Relaxed structures: ZrC on In2AsP(110)

The contact is strained to fit the semiconductor's face, in one or more orientations, and the learned potential PET-MAD chose the terminations. DFT then relaxed each cell, with the semiconductor's middle held.

A periodic cell with two interfaces (As24C50In44P25Zr61), relaxed in r2SCAN:
204
Lattice="0 6.001 0 -16.9916 0 0 5.2691 0.2014 39.6372" pbc="T T T"
In -12.744 0.047 1.062
In -8.496 0.047 1.062
In -4.248 0.047 1.062
In 0 0.047 1.062
P -14.868 1.5 1.062
P -10.62 1.5 1.062
P -6.372 1.5 1.062
P -2.124 1.5 1.062
In -14.868 2.953 3.186
In -10.62 2.953 3.186
In -6.372 2.953 3.186
In -2.124 2.953 3.186
As -12.744 4.501 3.186
As -8.496 4.501 3.186
As -4.248 4.501 3.186
As 0 4.501 3.186
In -12.744 0.047 5.309
In -8.496 0.047 5.309
In -4.248 0.047 5.309
In 0 0.047 5.309
P -14.868 1.5 5.309
P -10.62 1.5 5.309
P -6.372 1.5 5.309
P -2.124 1.5 5.309
In -2.101 2.989 7.346
In -14.849 2.991 7.351
In -10.543 3.016 7.405
As -4.255 4.421 7.384
As -12.735 4.488 7.431
As 0.015 4.487 7.402
In -6.484 2.99 7.454
As -8.513 4.668 7.676
P -6.291 1.338 9.418
P -14.938 1.524 9.407
P -2.06 1.523 9.402
In -4.115 5.989 9.446
P -10.808 1.517 9.466
In 0.002 6.021 9.501
In -12.872 6.005 9.569
In -8.624 0.239 10.214
In -11.435 2.631 11.645
In -5.658 2.191 11.699
In -1.695 2.429 11.718
In -15.189 2.509 11.704
As -6.327 4.949 12.027
As -13.54 5.047 12
As -3.668 5.033 11.98
As -0.207 5.05 11.983
P -10.127 5.07 12.173
P -8.409 2.144 12.332
Zr -11.806 0.14 14.031
Zr 1.75 0.141 13.996
Zr -1.684 0.164 14.05
Zr -8.453 0.198 14.08
Zr -13.475 3.179 14.085
Zr -10.029 3.195 14.143
Zr -3.434 3.18 14.135
Zr 0.018 3.178 14.086
Zr -5.073 0.165 14.168
Zr -6.804 3.163 14.203
C -13.541 1.152 15.171
C -3.365 1.18 15.236
C 0.026 1.151 15.174
C -11.841 4.198 15.222
C -1.685 4.178 15.199
C 1.751 4.179 15.154
C -10.122 1.142 15.257
C -6.745 1.152 15.31
C -8.43 4.171 15.316
C -5.033 4.184 15.306
Zr -11.833 2.151 16.699
Zr -1.656 2.161 16.709
Zr 1.751 2.156 16.672
Zr -13.537 5.179 16.674
Zr -10.142 5.178 16.723
Zr -3.35 5.165 16.74
Zr 0.044 5.177 16.688
Zr -8.448 2.141 16.767
Zr -5.053 2.158 16.771
Zr -6.754 5.17 16.767
C -1.644 0.171 17.946
C 1.744 0.17 17.917
C -13.552 3.166 17.931
C 0.051 3.169 17.928
C -11.854 0.167 17.954
C -8.447 0.165 18.003
C -5.04 0.167 18.001
C -10.153 3.163 17.971
C -6.741 3.163 18.004
C -3.344 3.165 17.982
Zr -13.55 1.17 19.316
Zr 0.046 1.172 19.331
Zr -11.853 4.166 19.325
Zr 1.743 4.164 19.313
Zr -10.15 1.161 19.353
Zr -6.744 1.161 19.383
Zr -3.345 1.167 19.368
Zr -8.449 4.162 19.367
Zr -5.041 4.166 19.375
Zr -1.647 4.166 19.35
C -11.851 2.169 20.648
C 1.741 2.168 20.634
C -13.552 5.173 20.633
C 0.046 5.172 20.64
C -8.445 2.165 20.682
C -5.044 2.161 20.692
C -1.648 2.17 20.659
C -10.148 5.17 20.66
C -6.742 5.165 20.692
C -3.346 5.167 20.674
Zr 1.739 0.175 21.95
Zr -11.854 0.169 21.955
Zr -8.444 0.163 21.99
Zr -5.037 0.164 22.007
Zr -1.655 0.177 21.995
Zr -13.552 3.173 21.954
Zr -10.147 3.169 21.971
Zr -6.741 3.165 21.999
Zr -3.347 3.165 22.01
Zr 0.038 3.174 21.977
C -13.551 1.186 23.319
C 0.036 1.178 23.335
C -11.842 4.177 23.331
C 1.739 4.181 23.326
C -10.135 1.169 23.353
C -6.748 1.157 23.399
C -3.35 1.163 23.386
C -8.443 4.16 23.373
C -5.044 4.157 23.397
C -1.658 4.168 23.37
Zr -11.856 2.18 24.568
Zr -8.447 2.167 24.596
Zr -5.039 2.152 24.641
Zr -1.656 2.177 24.65
Zr 1.738 2.172 24.576
Zr -13.55 5.199 24.57
Zr -10.157 5.177 24.588
Zr -6.726 5.156 24.632
Zr 0.046 5.193 24.59
Zr -3.35 5.161 24.655
C -11.831 0.188 26.021
C 1.749 0.22 25.996
C -13.511 3.199 26.033
C -5.057 0.145 26.149
C -1.637 0.157 26.112
C -3.366 3.139 26.148
C -10.164 3.183 26.082
C -6.771 3.164 26.143
C 0.055 3.203 26.069
C -8.484 6.122 26.121
Zr 1.727 4.191 27.146
Zr 0.132 1.145 27.234
Zr -10.194 1.196 27.183
Zr 3.468 1.22 27.177
Zr -11.885 4.189 27.177
Zr -8.441 4.167 27.184
Zr -6.768 1.123 27.267
Zr -3.375 1.124 27.286
Zr -5.017 4.046 27.328
Zr -1.608 4.239 27.272
P -5.098 1.907 28.955
P 1.783 2.315 28.96
P -11.679 2.31 29.13
As 0.106 5.196 29.169
As -11.699 5.982 29.452
As -7.513 5.142 29.637
As -3.199 5.062 29.581
In -8.851 2.51 29.718
In -1.353 2.591 29.742
Zr 2.483 6.142 29.942
In -5.36 3.77 30.576
In 3.383 3.441 30.808
In -3.22 0.255 32.093
P -9.434 1.813 32.144
In -11.534 0.31 32.202
In -7.427 0.267 32.177
P -5.329 1.776 32.247
P -1.159 1.77 32.173
In 0.771 6.067 32.164
P 3.192 1.452 32.399
In -9.599 3.154 34.328
In -5.351 3.154 34.328
In -1.103 3.154 34.328
In 3.145 3.154 34.328
As -11.723 4.703 34.328
As -7.475 4.703 34.328
As -3.227 4.703 34.328
As 1.021 4.703 34.328
In -11.723 0.249 36.452
In -7.475 0.249 36.452
In -3.227 0.249 36.452
In 1.021 0.249 36.452
P -9.599 1.702 36.452
P -5.351 1.702 36.452
P -1.103 1.702 36.452
P 3.145 1.702 36.452
In -9.599 3.154 38.575
In -5.351 3.154 38.575
In -1.103 3.154 38.575
In 3.145 3.154 38.575
As -11.723 4.703 38.575
As -7.475 4.703 38.575
As -3.227 4.703 38.575
As 1.021 4.703 38.575

A periodic cell with two interfaces (As28C44In53P29Zr56), relaxed in r2SCAN:
210
Lattice="8.4958 0 0 0 12.0019 0 -2.1998 -1.8961 41.6561" pbc="T T T"
In 0 0.047 1.062
In 4.248 0.047 1.062
P 2.124 1.5 1.062
P 6.372 1.5 1.062
In 0 6.048 1.062
In 4.248 6.048 1.062
P 2.124 7.501 1.062
P 6.372 7.501 1.062
In 2.124 2.953 3.186
In 6.372 2.953 3.186
As 0 4.501 3.186
As 4.248 4.501 3.186
In 2.124 8.954 3.186
In 6.372 8.954 3.186
As 0 10.502 3.186
As 4.248 10.502 3.186
In 0 0.047 5.309
In 4.248 0.047 5.309
P 2.124 1.5 5.309
P 6.372 1.5 5.309
In 0 6.048 5.309
In 4.248 6.048 5.309
P 2.124 7.501 5.309
P 6.372 7.501 5.309
In 6.336 3.038 7.307
In 2.137 3.001 7.405
In 2.126 9.004 7.394
As -0.014 4.549 7.466
As 4.22 4.588 7.498
In 6.37 8.924 7.456
As -0.015 10.495 7.463
As 4.279 10.496 7.482
P 6.457 1.451 9.282
In 0.019 0.027 9.615
P 2.251 1.33 9.639
P 1.979 7.756 9.58
In 4.455 -0.09 9.734
In -0.013 6.092 9.676
P 6.373 7.649 9.738
In 3.934 6.047 9.771
In 6.748 3.342 10.931
In 1.806 3.966 10.861
Zr 5.967 5.997 11.859
In 1.946 8.884 11.935
In 6.664 8.962 11.947
In 2.325 0.825 12.179
As 4.381 10.515 12.212
As -0.575 11.371 12.298
As 4.099 3.854 12.466
P 5.14 1.716 12.56
P 0.174 2.713 12.62
As 0.403 6.137 12.557
P 3.847 7.024 12.747
Zr 5.85 -0.122 14.445
Zr 0.442 0.97 14.53
Zr 6.594 3.159 14.466
Zr 1.199 4.238 14.54
Zr 5.072 8.554 14.543
Zr -0.289 9.692 14.536
Zr 2.782 10.751 14.519
Zr 1.995 7.454 14.557
Zr 3.569 2.094 14.651
Zr 4.337 5.367 14.671
Zr 7.37 6.446 14.66
C 4.035 0.208 15.726
C 7.111 1.337 15.688
C 3.267 8.976 15.75
C 6.377 10.061 15.7
C 0.95 11.117 15.721
C 1.694 2.419 15.772
C 4.826 3.484 15.834
C -0.583 4.599 15.754
C 2.479 5.69 15.798
C 0.163 7.88 15.784
C 5.566 6.82 15.868
Zr -0.86 -0.494 17.216
Zr 2.237 0.593 17.236
Zr 5.34 1.687 17.243
Zr -0.089 2.776 17.233
Zr 1.467 9.329 17.237
Zr 4.555 10.421 17.215
Zr 3.005 3.875 17.269
Zr 6.099 4.961 17.276
Zr 0.692 6.056 17.26
Zr 3.774 7.161 17.272
Zr 6.868 8.254 17.259
C 5.822 -0.138 18.534
C 0.412 0.957 18.531
C -0.355 9.707 18.545
C 2.732 10.777 18.541
C 3.506 2.039 18.558
C 6.596 3.133 18.556
C 1.18 4.221 18.564
C 4.277 5.322 18.571
C 7.367 6.417 18.567
C 1.949 7.513 18.559
C 5.047 8.609 18.562
Zr 0.922 -0.856 19.94
Zr 4.013 0.231 19.933
Zr 7.103 1.315 19.948
Zr 1.695 2.406 19.937
Zr -0.622 4.588 19.939
Zr 2.463 5.683 19.945
Zr 5.556 6.782 19.944
Zr 0.145 7.875 19.941
Zr 3.239 8.971 19.939
Zr 6.327 10.057 19.934
Zr 4.784 3.494 19.952
C -0.89 -0.495 21.315
C 2.2 0.591 21.326
C 5.292 1.682 21.322
C -0.118 2.766 21.327
C 2.975 3.861 21.322
C 6.066 4.951 21.323
C 0.657 6.051 21.318
C 3.747 7.135 21.321
C 6.833 8.23 21.319
C 1.427 9.327 21.318
C 4.517 10.421 21.322
Zr 5.776 -0.147 22.643
Zr 0.387 0.951 22.649
Zr 3.465 2.029 22.642
Zr 6.572 3.13 22.641
Zr 1.15 4.208 22.622
Zr 4.253 5.32 22.621
Zr -1.176 6.395 22.616
Zr 1.926 7.514 22.597
Zr 5.017 8.606 22.632
Zr -0.403 9.69 22.625
Zr 2.708 10.785 22.648
C 0.891 -0.857 24.118
C 3.964 0.233 24.124
C 7.098 1.321 24.146
C 1.686 2.431 24.135
C 4.766 3.494 24.15
C -0.653 4.558 24.123
C 2.451 5.681 24.066
C 5.539 6.771 24.108
C 0.119 7.853 24.101
C 3.209 8.99 24.117
C 6.295 10.022 24.081
Zr 0.652 6.077 25.2
Zr -0.936 -0.545 25.28
Zr 5.282 1.692 25.282
Zr 2.925 3.888 25.284
Zr 6.059 4.935 25.339
Zr 3.714 7.172 25.267
Zr 6.764 8.218 25.3
Zr 1.401 9.307 25.303
Zr 2.18 0.569 25.377
Zr -0.137 2.765 25.387
Zr 4.497 10.425 25.422
P 2.273 10.722 27.262
As 1.824 7.25 27.354
P 6.84 9.848 27.373
As 6.373 3.073 27.469
As 4.745 8.622 27.496
As 1.995 2.841 27.595
In 4.235 5.655 27.712
In -0.802 6.307 27.742
In 0.028 0.852 27.798
In 4.178 0.831 27.85
In 2.195 10.358 29.83
In 6.487 10.345 29.9
In 1.871 4.044 29.982
P 4.339 -0.266 30.129
P 0.074 -0.203 30.112
In 6.25 3.847 30.074
P -0.271 5.47 30.079
P 4.121 5.276 30.168
As 2.051 8.621 31.877
As 6.303 8.64 31.938
In 4.176 7.077 31.998
In -0.093 7.078 32.065
As 2.043 2.598 32.173
In -0.023 1.043 32.305
In 4.169 1.073 32.264
As 6.329 2.506 32.278
In 2.054 10.053 34.143
In 2.079 4.202 34.24
P -0.05 5.651 34.213
P 4.19 5.673 34.191
In 6.28 10.095 34.169
P -0.066 -0.502 34.301
P 4.151 -0.469 34.28
In 6.31 4.222 34.252
In -0.076 1.057 36.347
In 4.172 1.057 36.347
As 2.048 2.605 36.347
As 6.296 2.605 36.347
In -0.076 7.058 36.347
In 4.172 7.058 36.347
As 2.048 8.606 36.347
As 6.296 8.606 36.347
P -0.076 -0.396 38.471
P 4.172 -0.396 38.471
In 2.048 4.152 38.471
In 6.296 4.152 38.471
P -0.076 5.605 38.471
P 4.172 5.605 38.471
In 2.048 10.153 38.471
In 6.296 10.153 38.471
In -0.076 1.057 40.594
In 4.172 1.057 40.594
As 2.048 2.605 40.594
As 6.296 2.605 40.594
In -0.076 7.058 40.594
In 4.172 7.058 40.594
As 2.048 8.606 40.594
As 6.296 8.606 40.594

A periodic cell with two interfaces (As19C40In38P20Zr48), relaxed in r2SCAN:
165
Lattice="0 6.001 0 -12.7437 0 0 -2.2329 -0.0873 42.2589" pbc="T T T"
In -12.744 0.047 1.062
In -8.496 0.047 1.062
In -4.248 0.047 1.062
P -10.62 1.5 1.062
P -6.372 1.5 1.062
P -2.124 1.5 1.062
In -10.62 2.953 3.185
In -6.372 2.953 3.185
In -2.124 2.953 3.185
As -12.744 4.501 3.185
As -8.496 4.501 3.185
As -4.248 4.501 3.185
In -12.744 0.047 5.309
In -8.496 0.047 5.309
In -4.248 0.047 5.309
P -10.62 1.5 5.309
P -6.372 1.5 5.309
P -2.124 1.5 5.309
In -6.41 2.965 7.427
In -2.086 2.953 7.432
As -4.248 4.436 7.364
As -12.72 4.509 7.446
As -8.532 4.503 7.429
In -10.631 2.906 7.504
In -4.278 0.051 9.382
In -8.509 0.092 9.52
P -2.15 1.43 9.519
P -6.363 1.486 9.538
In -12.716 0.065 9.57
P -10.62 1.538 9.736
As -12.839 4.309 11.521
As -8.403 4.406 11.499
As -4.283 4.532 11.493
In -2.276 2.863 11.62
In -6.297 2.848 11.724
In -10.589 2.959 12.047
In -7.962 5.415 13.818
In -13.395 5.223 13.861
In -4.341 5.52 13.857
As -9.075 2.096 14.177
P -5.797 2.1 14.219
P -2.452 2.081 14.182
P -12.845 1.965 14.253
P -10.732 5.195 14.482
Zr -5.977 0.276 16.244
Zr -7.523 3.222 16.205
Zr -4.333 3.231 16.178
Zr -10.729 3.275 16.248
Zr -9.193 0.257 16.323
Zr -2.702 0.275 16.283
Zr -1.167 3.241 16.322
Zr -12.279 0.249 16.356
C -7.524 1.3 17.441
C -4.342 1.277 17.393
C -5.929 4.261 17.397
C -2.765 4.287 17.436
C -10.731 1.267 17.509
C -1.186 1.282 17.517
C -12.317 4.248 17.504
C -9.14 4.237 17.459
Zr -9.126 2.26 18.934
Zr -5.947 2.257 18.91
Zr -2.768 2.253 18.947
Zr -7.535 5.235 18.921
Zr -4.361 5.244 18.907
Zr -12.315 2.255 18.971
Zr -10.718 5.227 18.972
Zr -1.171 5.247 18.968
C -12.319 0.26 20.249
C -9.123 0.262 20.232
C -5.947 0.275 20.207
C -2.768 0.271 20.228
C -10.72 3.268 20.247
C -7.532 3.271 20.215
C -4.359 3.281 20.205
C -1.177 3.267 20.239
Zr -10.72 1.261 21.631
Zr -7.538 1.261 21.61
Zr -4.36 1.267 21.609
Zr -1.17 1.262 21.629
Zr -12.316 4.263 21.639
Zr -9.127 4.262 21.627
Zr -5.947 4.269 21.609
Zr -2.767 4.271 21.621
C -12.314 2.269 22.977
C -9.132 2.271 22.971
C -5.947 2.28 22.953
C -2.764 2.278 22.959
C -13.912 5.272 22.97
C -10.723 5.266 22.979
C -7.54 5.276 22.963
C -4.357 5.28 22.956
Zr -12.315 0.281 24.323
Zr -9.134 0.28 24.32
Zr -5.951 0.288 24.3
Zr -2.759 0.287 24.304
Zr -13.909 3.284 24.314
Zr -10.724 3.28 24.323
Zr -7.543 3.286 24.309
Zr -4.356 3.29 24.298
C -13.9 1.281 25.705
C -10.725 1.264 25.73
C -7.552 1.283 25.704
C -4.355 1.283 25.685
C -12.315 4.27 25.718
C -9.135 4.272 25.716
C -5.952 4.287 25.69
C -2.756 4.287 25.691
Zr -12.312 2.305 27.009
Zr -9.14 2.306 27.007
Zr -5.948 2.303 26.973
Zr -2.76 2.303 26.975
Zr -13.903 5.299 26.985
Zr -10.725 5.295 27.027
Zr -7.549 5.301 26.983
Zr -4.354 5.325 26.958
C -5.946 0.319 28.433
C -2.763 0.318 28.433
C -4.354 3.297 28.435
C -12.287 0.237 28.523
C -9.163 0.237 28.521
C -13.892 3.263 28.465
C -7.56 3.263 28.466
C -10.725 3.285 28.562
Zr -13.921 1.29 29.611
Zr -7.531 1.29 29.609
Zr -5.915 4.313 29.593
Zr -2.794 4.312 29.594
Zr -10.726 1.258 29.739
Zr -4.354 1.293 29.672
Zr -12.335 4.307 29.711
Zr -9.117 4.308 29.71
P -4.354 5.391 31.491
As -6.466 2.572 31.693
As -2.244 2.57 31.694
As -10.727 5.133 31.952
In -14.307 5.31 32.129
In -7.146 5.311 32.128
In -12.232 2.167 32.287
In -9.22 2.165 32.287
In -4.355 1.73 32.905
In -10.727 -0.019 34.818
P -12.767 1.516 34.776
P -8.687 1.515 34.776
In -6.672 5.867 34.785
In -2.038 5.867 34.785
P -4.356 1.031 35.233
In -12.853 2.866 36.95
In -8.605 2.866 36.95
In -4.357 2.866 36.95
As -10.729 4.414 36.95
As -6.481 4.414 36.95
As -2.233 4.414 36.95
In -10.729 -0.04 39.073
In -6.481 -0.04 39.073
In -2.233 -0.04 39.073
P -12.853 1.413 39.073
P -8.605 1.413 39.073
P -4.357 1.413 39.073
In -12.853 2.866 41.197
In -8.605 2.866 41.197
In -4.357 2.866 41.197
As -10.729 4.414 41.197
As -6.481 4.414 41.197
As -2.233 4.414 41.197
